Relaxed crystal structures

MgZn4Te5 (P3m1), relaxed in r2SCAN:
{"group": "P3m1", "cell": {"a": 4.355, "c": 36.02}, "sites": [["Mg", "1a", 0, 0, 0], ["Mg", "1a", 0, 0, 0.2058], ["Zn", "1a", 0, 0, 0.4063], ["Zn", "1a", 0, 0, 0.6025], ["Zn", "1a", 0, 0, 0.7986], ["Zn", "1b", "1/3", "2/3", 0.1025], ["Zn", "1b", "1/3", "2/3", 0.3083], ["Zn", "1b", "1/3", "2/3", 0.5044], ["Zn", "1b", "1/3", "2/3", 0.7006], ["Zn", "1b", "1/3", "2/3", 0.8966], ["Te", "1a", 0, 0, 0.0779], ["Te", "1a", 0, 0, 0.2836], ["Te", "1a", 0, 0, 0.48], ["Te", "1a", 0, 0, 0.6762], ["Te", "1a", 0, 0, 0.8723], ["Te", "1b", "1/3", "2/3", 0.176], ["Te", "1b", "1/3", "2/3", 0.382], ["Te", "1b", "1/3", "2/3", 0.5781], ["Te", "1b", "1/3", "2/3", 0.7743], ["Te", "1b", "1/3", "2/3", 0.9702]]}

CuMg2GaSe4 (I-42m), relaxed in r2SCAN:
{"group": "I-42m", "cell": {"a": 5.779, "c": 11.509}, "sites": [["Cu", "2a", 0, 0, 0], ["Mg", "4d", 0, 0.5, 0.25], ["Ga", "2b", 0, 0, 0.5], ["Se", "8i", 0.2481, 0.2481, 0.3837]]}

AgMgGaTe3 (Cc), relaxed in r2SCAN:
{"group": "Cc", "cell": {"a": 7.675, "b": 13.624, "c": 7.645, "beta": 107.5}, "sites": [["Ag", "4a", 0, 0.0885, 0], ["Mg", "4a", 0.0037, 0.2524, 0.5028], ["Ga", "4a", 0.021, 0.4206, 0.0149], ["Te", "4a", 0.3863, 0.0759, 0.1456], ["Te", "4a", 0.3838, 0.2371, 0.6226], ["Te", "4a", 0.3738, 0.4169, 0.119]]}

Mg3SeS2 (P-3m1), relaxed in PBE0:
{"group": "P-3m1", "cell": {"a": 3.739, "c": 9.151}, "sites": [["Se", "1a", 0, 0, 0], ["Mg", "2d", "1/3", "2/3", 0.1755], ["S", "2d", "1/3", "2/3", 0.6622], ["Mg", "1b", 0, 0, 0.5]]}

MgZn4Te5 (I-4), relaxed in r2SCAN:
{"group": "I-4", "cell": {"a": 9.774, "c": 6.192}, "sites": [["Mg", "2a", 0, 0, 0], ["Zn", "8g", 0.1969, 0.4004, -0.0008], ["Te", "2c", 0, 0.5, 0.25], ["Te", "8g", 0.2064, 0.8957, 0.2618]]}
